Relaxed structures: Pm-3m Ca3PN(100) on P-3m1 BaMg2Sb2(10-11)

4 cells of Ca3PN(100) on 2 of BaMg2Sb2(10-11), with [001] along [1-210]; the film is strained by +1.7% and −2.7% in the plane and +0.4% along its normal. The learned potential PET-MAD placed the film on the substrate, for up to three pairs of terminations. DFT then relaxed up to 6 Å on each side of the interface, with the rest of the substrate held and the rest of the film rigid, and the same atoms of each slab alone.

The interface (12 Ba, 60 Ca, 24 Mg, 20 N, 20 P and 24 Sb atoms), relaxed in r2SCAN+rVV10:
160
Lattice="4.7759 0 0 0 18.277 0 0 0 60.48" pbc="T T F"
Mg 2.39 4.942 7.575
Mg 0.002 14.08 7.575
Sb 0.003 6.345 7.933
Sb 2.391 15.484 7.933
Ba 2.39 8.935 8.158
Ba 0.003 18.073 8.158
Sb 2.39 2.319 8.41
Sb 0.002 11.457 8.41
Mg 0.003 3.673 9.311
Mg 2.391 12.811 9.311
Mg 0.003 6.783 10.8
Mg 2.391 15.921 10.8
Sb 2.388 8.212 11.61
Sb 0 17.351 11.61
Ba 2.388 1.651 11.878
Ba 0 10.789 11.878
Sb 0 4.226 12.117
Sb 2.388 13.364 12.117
Mg 2.388 5.632 12.949
Mg 0 14.771 12.949
Mg 2.388 8.68 14.495
Mg 0 17.818 14.495
Sb 2.388 0.948 15.327
Sb 0 10.086 15.327
Ba 0 3.523 15.566
Ba 2.388 12.661 15.566
Sb 2.388 6.098 15.805
Sb 0 15.236 15.805
Mg 0 7.504 16.637
Mg 2.388 16.642 16.637
Mg 2.388 1.413 18.183
Mg 0 10.552 18.183
Sb 0 2.82 19.015
Sb 2.388 11.958 19.015
Ba 2.388 5.395 19.254
Ba 0 14.533 19.254
Sb 0 7.97 19.493
Sb 2.388 17.108 19.493
Mg 0 0.237 20.326
Mg 2.388 9.376 20.326
Mg 0 3.285 21.871
Mg 2.388 12.424 21.871
Sb 2.388 4.692 22.703
Sb 0 13.83 22.703
Ba 0.006 7.245 22.962
Ba 2.375 16.383 22.963
Sb 4.72 0.682 23.16
Sb 2.435 9.821 23.16
Mg 2.315 2.096 23.947
Mg 0.062 11.235 23.947
Mg 2.264 5.183 25.576
Mg 0.098 14.321 25.577
Sb 4.714 6.591 26.513
Sb 2.423 15.729 26.512
Ba 4.665 0.016 26.556
Ba 2.471 9.158 26.553
Sb 2.064 2.525 26.741
Sb 0.286 11.662 26.742
Mg 4.322 3.886 27.631
Mg 2.798 13.023 27.631
N 4.131 4.101 29.623
N 2.98 13.238 29.623
Ca 1.685 3.468 29.776
Ca 4.201 6.283 29.789
Ca 0.65 12.611 29.777
Ca 2.91 15.42 29.792
P 1.583 6.495 31.804
P 0.729 15.632 31.793
Ca 3.782 0.022 31.917
Ca 3.876 3.851 31.929
Ca 3.317 9.159 31.919
Ca 3.233 12.984 31.929
P 1.392 1.931 32.261
P 0.932 11.069 32.262
Ca 3.602 6.519 34.008
Ca 3.498 15.657 34.009
N 3.502 8.82 34.185
N 3.595 17.959 34.184
N 3.685 4.241 34.261
Ca 1.275 4.265 34.275
Ca 1.121 8.793 34.255
Ca 1.048 13.401 34.274
N 3.414 13.38 34.261
Ca 1.201 17.934 34.256
Ca 3.583 1.962 34.466
Ca 3.513 11.1 34.468
P 1.161 1.96 36.602
Ca 3.549 4.245 36.602
P 1.161 6.529 36.602
Ca 3.549 8.814 36.602
P 1.161 11.099 36.602
Ca 3.549 13.383 36.602
P 1.161 15.668 36.602
Ca 3.549 17.953 36.602
Ca 3.549 1.96 38.959
Ca 1.161 4.245 38.959
N 3.549 4.245 38.959
Ca 3.549 6.529 38.959
Ca 1.161 8.814 38.959
N 3.549 8.814 38.959
Ca 3.549 11.099 38.959
Ca 1.161 13.383 38.959
N 3.549 13.383 38.959
Ca 3.549 15.668 38.959
Ca 1.161 17.953 38.959
N 3.549 17.953 38.959
P 1.161 1.96 41.316
Ca 3.549 4.245 41.316
P 1.161 6.529 41.316
Ca 3.549 8.814 41.316
P 1.161 11.099 41.316
Ca 3.549 13.383 41.316
P 1.161 15.668 41.316
Ca 3.549 17.953 41.316
Ca 3.549 1.96 43.673
Ca 1.161 4.245 43.673
N 3.549 4.245 43.673
Ca 3.549 6.529 43.673
Ca 1.161 8.814 43.673
N 3.549 8.814 43.673
Ca 3.549 11.099 43.673
Ca 1.161 13.383 43.673
N 3.549 13.383 43.673
Ca 3.549 15.668 43.673
Ca 1.161 17.953 43.673
N 3.549 17.953 43.673
P 1.161 1.96 46.03
Ca 3.549 4.245 46.03
P 1.161 6.529 46.03
Ca 3.549 8.814 46.03
P 1.161 11.099 46.03
Ca 3.549 13.383 46.03
P 1.161 15.668 46.03
Ca 3.549 17.953 46.03
Ca 3.549 6.528 48.098
Ca 3.549 15.666 48.098
Ca 1.162 4.207 48.397
N 3.549 4.254 48.433
N 3.549 8.807 48.354
Ca 1.162 8.858 48.368
Ca 1.162 13.346 48.397
N 3.549 13.392 48.433
N 3.549 17.946 48.354
Ca 1.162 17.997 48.368
Ca 3.549 1.942 48.642
Ca 3.549 11.081 48.642
P 1.159 6.508 50.386
P 1.159 15.647 50.386
P 1.15 2.057 50.748
Ca 3.55 4.598 50.695
Ca 3.551 8.242 50.678
P 1.15 11.196 50.748
Ca 3.55 13.736 50.695
Ca 3.551 17.38 50.678
Ca 3.541 1.668 52.597
Ca 3.541 10.807 52.597
Ca 1.159 8.168 52.928
N 3.541 8.718 52.901
Ca 1.159 17.306 52.928
N 3.541 17.856 52.901

The strained slab of Pm-3m Ca3PN(100) alone (60 Ca, 20 N and 20 P atoms), relaxed in r2SCAN+rVV10:
100
Lattice="4.7759 0 0 0 18.277 0 0 0 38.4" pbc="T T F"
Ca 1.148 3.643 7.59
N 3.534 4.183 7.596
Ca 1.146 12.78 7.59
N 3.532 13.32 7.596
Ca 3.534 6.277 7.927
Ca 3.531 15.414 7.926
P 1.146 6.633 9.742
P 1.144 15.772 9.742
Ca 3.538 0.038 9.83
Ca 3.537 3.674 9.82
Ca 3.535 9.176 9.83
Ca 3.535 12.812 9.82
P 1.148 1.942 10.114
P 1.146 11.08 10.114
Ca 3.538 6.519 11.872
Ca 3.536 15.658 11.869
N 3.536 4.242 12.134
Ca 1.149 4.284 12.135
Ca 1.149 8.791 12.124
N 3.536 8.832 12.074
Ca 1.148 13.424 12.136
N 3.536 13.38 12.134
Ca 1.149 17.929 12.125
N 3.536 17.971 12.073
Ca 3.538 1.965 12.406
Ca 3.539 11.104 12.406
P 1.148 1.967 14.483
Ca 3.536 4.252 14.483
P 1.148 6.536 14.483
Ca 3.536 8.821 14.483
P 1.148 11.106 14.483
Ca 3.536 13.39 14.483
P 1.148 15.675 14.483
Ca 3.536 17.96 14.483
Ca 3.536 1.967 16.84
Ca 1.148 4.252 16.84
N 3.536 4.252 16.84
Ca 3.536 6.536 16.84
Ca 1.148 8.821 16.84
N 3.536 8.821 16.84
Ca 3.536 11.106 16.84
Ca 1.148 13.39 16.84
N 3.536 13.39 16.84
Ca 3.536 15.675 16.84
Ca 1.148 17.96 16.84
N 3.536 17.96 16.84
P 1.148 1.967 19.198
Ca 3.536 4.252 19.198
P 1.148 6.536 19.198
Ca 3.536 8.821 19.198
P 1.148 11.106 19.198
Ca 3.536 13.39 19.198
P 1.148 15.675 19.198
Ca 3.536 17.96 19.198
Ca 3.536 1.967 21.555
Ca 1.148 4.252 21.555
N 3.536 4.252 21.555
Ca 3.536 6.536 21.555
Ca 1.148 8.821 21.555
N 3.536 8.821 21.555
Ca 3.536 11.106 21.555
Ca 1.148 13.39 21.555
N 3.536 13.39 21.555
Ca 3.536 15.675 21.555
Ca 1.148 17.96 21.555
N 3.536 17.96 21.555
P 1.148 1.967 23.912
Ca 3.536 4.252 23.912
P 1.148 6.536 23.912
Ca 3.536 8.821 23.912
P 1.148 11.106 23.912
Ca 3.536 13.39 23.912
P 1.148 15.675 23.912
Ca 3.536 17.96 23.912
Ca 3.537 6.535 25.979
Ca 3.536 15.673 25.979
N 3.536 8.814 26.235
Ca 1.149 8.865 26.249
Ca 1.149 18.004 26.249
N 3.536 17.953 26.235
Ca 1.149 4.214 26.278
N 3.536 4.261 26.314
Ca 1.149 13.353 26.278
N 3.536 13.399 26.314
Ca 3.536 1.95 26.523
Ca 3.536 11.088 26.523
P 1.146 6.516 28.267
P 1.146 15.654 28.267
P 1.137 2.064 28.629
Ca 3.537 4.605 28.576
Ca 3.538 8.249 28.56
P 1.137 11.203 28.629
Ca 3.537 13.743 28.576
Ca 3.538 17.387 28.56
Ca 3.528 1.675 30.478
Ca 3.528 10.814 30.478
Ca 1.146 8.175 30.809
N 3.529 8.725 30.782
Ca 1.146 17.313 30.809
N 3.529 17.863 30.782

The interface (12 Ba, 60 Ca, 24 Mg, 20 N, 20 P and 24 Sb atoms), relaxed in r2SCAN+rVV10:
160
Lattice="4.7759 0 0 0 18.277 0 0 0 60.48" pbc="T T F"
Mg 2.39 4.942 7.489
Mg 0.002 14.08 7.489
Sb 0.003 6.345 7.846
Sb 2.391 15.484 7.846
Ba 2.39 8.935 8.072
Ba 0.003 18.073 8.072
Sb 2.39 2.319 8.323
Sb 0.002 11.457 8.323
Mg 0.003 3.673 9.225
Mg 2.391 12.811 9.225
Mg 0.003 6.783 10.713
Mg 2.391 15.921 10.713
Sb 2.388 8.212 11.524
Sb 0 17.351 11.524
Ba 2.388 1.651 11.792
Ba 0 10.789 11.792
Sb 0 4.226 12.031
Sb 2.388 13.364 12.031
Mg 2.388 5.632 12.863
Mg 0 14.771 12.863
Mg 2.388 8.68 14.408
Mg 0 17.818 14.408
Sb 2.388 0.948 15.241
Sb 0 10.086 15.241
Ba 0 3.523 15.48
Ba 2.388 12.661 15.48
Sb 2.388 6.098 15.719
Sb 0 15.236 15.719
Mg 0 7.504 16.551
Mg 2.388 16.642 16.551
Mg 2.388 1.413 18.096
Mg 0 10.552 18.096
Sb 0 2.82 18.929
Sb 2.388 11.958 18.929
Ba 2.388 5.395 19.168
Ba 0 14.533 19.168
Sb 0 7.97 19.407
Sb 2.388 17.108 19.407
Mg 0 0.237 20.239
Mg 2.388 9.376 20.239
Mg 0 3.285 21.785
Mg 2.388 12.424 21.785
Sb 2.388 4.692 22.617
Sb 0 13.83 22.617
Ba 0.023 7.239 22.873
Ba 2.363 16.38 22.876
Sb 2.446 9.823 23.048
Sb 4.716 0.684 23.052
Mg 2.31 2.094 23.896
Mg 0.074 11.232 23.892
Mg 2.347 5.119 25.507
Mg 0.039 14.256 25.506
Ba 4.646 0.041 26.4
Sb 0.03 6.565 26.433
Ba 2.511 9.176 26.389
Sb 2.356 15.702 26.446
Sb 2.156 2.487 26.719
Sb 0.222 11.623 26.714
Mg 4.47 3.805 27.588
Mg 2.681 12.932 27.58
Ca 1.258 6.173 29.427
Ca 1.041 15.253 29.402
P 3.671 4.415 29.907
P 3.412 13.514 29.919
Ca 1.246 3.953 31.447
Ca 3.579 1.864 31.523
Ca 3.504 10.979 31.525
Ca 1.061 13.077 31.467
N 1.065 15.572 31.742
N 1.24 6.439 31.763
N 1.176 1.709 31.904
N 1.13 10.829 31.911
Ca 3.615 6.192 32.073
Ca 3.466 15.325 32.055
Ca 1.172 8.638 32.419
Ca 1.132 17.78 32.378
Ca 1.179 2.015 34.18
Ca 1.201 6.133 34.243
Ca 1.132 11.159 34.185
Ca 1.105 15.287 34.236
P 3.517 17.664 34.233
P 3.555 4.072 34.321
P 3.562 8.524 34.252
P 3.529 13.213 34.319
N 1.154 1.759 36.564
Ca 3.542 1.759 36.564
Ca 1.154 4.043 36.564
N 1.154 6.328 36.564
Ca 3.542 6.328 36.564
Ca 1.154 8.613 36.564
N 1.154 10.897 36.564
Ca 3.542 10.897 36.564
Ca 1.154 13.182 36.564
N 1.154 15.466 36.564
Ca 3.542 15.466 36.564
Ca 1.154 17.751 36.564
Ca 1.154 1.759 38.921
P 3.542 4.043 38.921
Ca 1.154 6.328 38.921
P 3.542 8.613 38.921
Ca 1.154 10.897 38.921
P 3.542 13.182 38.921
Ca 1.154 15.466 38.921
P 3.542 17.751 38.921
N 1.154 1.759 41.278
Ca 3.542 1.759 41.278
Ca 1.154 4.043 41.278
N 1.154 6.328 41.278
Ca 3.542 6.328 41.278
Ca 1.154 8.613 41.278
N 1.154 10.897 41.278
Ca 3.542 10.897 41.278
Ca 1.154 13.182 41.278
N 1.154 15.466 41.278
Ca 3.542 15.466 41.278
Ca 1.154 17.751 41.278
Ca 1.154 1.759 43.635
P 3.542 4.043 43.635
Ca 1.154 6.328 43.635
P 3.542 8.613 43.635
Ca 1.154 10.897 43.635
P 3.542 13.182 43.635
Ca 1.154 15.466 43.635
P 3.542 17.751 43.635
N 1.154 1.759 45.992
Ca 3.542 1.759 45.992
Ca 1.154 4.043 45.992
N 1.154 6.328 45.992
Ca 3.542 6.328 45.992
Ca 1.154 8.613 45.992
N 1.154 10.897 45.992
Ca 3.542 10.897 45.992
Ca 1.154 13.182 45.992
N 1.154 15.466 45.992
Ca 3.542 15.466 45.992
Ca 1.154 17.751 45.992
P 3.538 3.967 48.237
P 3.537 8.643 48.181
P 3.538 13.105 48.237
P 3.537 17.782 48.181
Ca 1.153 1.564 48.314
Ca 1.153 10.702 48.314
Ca 1.152 6.597 48.38
Ca 1.152 15.736 48.38
Ca 1.151 4.087 50.086
Ca 1.151 13.225 50.086
Ca 3.54 1.642 50.481
Ca 3.54 10.78 50.481
N 1.152 1.891 50.743
N 1.149 6.27 50.663
N 1.152 11.029 50.743
N 1.149 15.409 50.663
Ca 3.541 6.455 51.134
Ca 1.153 8.52 51.08
Ca 3.541 15.593 51.134
Ca 1.153 17.658 51.08
P 3.536 9.038 52.707
P 3.536 18.177 52.707
Ca 1.148 1.526 53.028
Ca 1.148 10.665 53.028

The strained slab of Pm-3m Ca3PN(100) alone (60 Ca, 20 N and 20 P atoms), relaxed in r2SCAN+rVV10:
100
Lattice="4.7759 0 0 0 18.277 0 0 0 38.4" pbc="T T F"
Ca 1.154 6.125 7.405
Ca 1.154 15.263 7.404
P 3.542 4.481 7.695
P 3.542 13.619 7.695
Ca 1.154 3.901 9.205
Ca 1.154 13.039 9.207
Ca 3.542 1.917 9.578
Ca 3.542 11.055 9.577
N 1.154 6.419 9.677
N 1.154 15.558 9.677
N 1.154 1.709 9.844
N 1.154 10.847 9.843
Ca 3.542 6.145 9.974
Ca 3.542 15.284 9.973
Ca 1.154 8.635 10.319
Ca 1.154 17.774 10.319
Ca 1.155 2.04 12.111
Ca 1.155 6.112 12.145
Ca 1.155 11.178 12.111
Ca 1.155 15.251 12.145
P 3.542 8.524 12.164
P 3.542 17.663 12.163
P 3.543 4.05 12.254
P 3.543 13.189 12.254
N 1.155 1.751 14.483
Ca 3.543 1.751 14.483
Ca 1.155 4.035 14.483
N 1.155 6.32 14.483
Ca 3.543 6.32 14.483
Ca 1.155 8.605 14.483
N 1.155 10.889 14.483
Ca 3.543 10.889 14.483
Ca 1.155 13.174 14.483
N 1.155 15.459 14.483
Ca 3.543 15.459 14.483
Ca 1.155 17.743 14.483
Ca 1.155 1.751 16.84
P 3.543 4.035 16.84
Ca 1.155 6.32 16.84
P 3.543 8.605 16.84
Ca 1.155 10.889 16.84
P 3.543 13.174 16.84
Ca 1.155 15.459 16.84
P 3.543 17.743 16.84
N 1.155 1.751 19.197
Ca 3.543 1.751 19.197
Ca 1.155 4.035 19.197
N 1.155 6.32 19.197
Ca 3.543 6.32 19.197
Ca 1.155 8.605 19.197
N 1.155 10.889 19.197
Ca 3.543 10.889 19.197
Ca 1.155 13.174 19.197
N 1.155 15.459 19.197
Ca 3.543 15.459 19.197
Ca 1.155 17.743 19.197
Ca 1.155 1.751 21.554
P 3.543 4.035 21.554
Ca 1.155 6.32 21.554
P 3.543 8.605 21.554
Ca 1.155 10.889 21.554
P 3.543 13.174 21.554
Ca 1.155 15.459 21.554
P 3.543 17.743 21.554
N 1.155 1.751 23.911
Ca 3.543 1.751 23.911
Ca 1.155 4.035 23.911
N 1.155 6.32 23.911
Ca 3.543 6.32 23.911
Ca 1.155 8.605 23.911
N 1.155 10.889 23.911
Ca 3.543 10.889 23.911
Ca 1.155 13.174 23.911
N 1.155 15.459 23.911
Ca 3.543 15.459 23.911
Ca 1.155 17.743 23.911
P 3.539 8.635 26.1
P 3.539 17.774 26.1
Ca 1.154 1.556 26.233
P 3.539 3.959 26.156
Ca 1.154 10.694 26.233
P 3.539 13.097 26.156
Ca 1.153 6.589 26.298
Ca 1.153 15.728 26.298
Ca 1.153 4.079 28.005
Ca 1.153 13.217 28.005
Ca 3.541 1.634 28.4
Ca 3.541 10.773 28.4
N 1.151 6.262 28.582
N 1.151 15.401 28.582
N 1.153 1.883 28.661
N 1.153 11.021 28.661
Ca 1.154 8.512 28.998
Ca 1.154 17.65 28.998
Ca 3.542 6.447 29.052
Ca 3.542 15.585 29.052
P 3.537 9.03 30.625
P 3.537 18.169 30.625
Ca 1.149 1.518 30.947
Ca 1.149 10.657 30.947
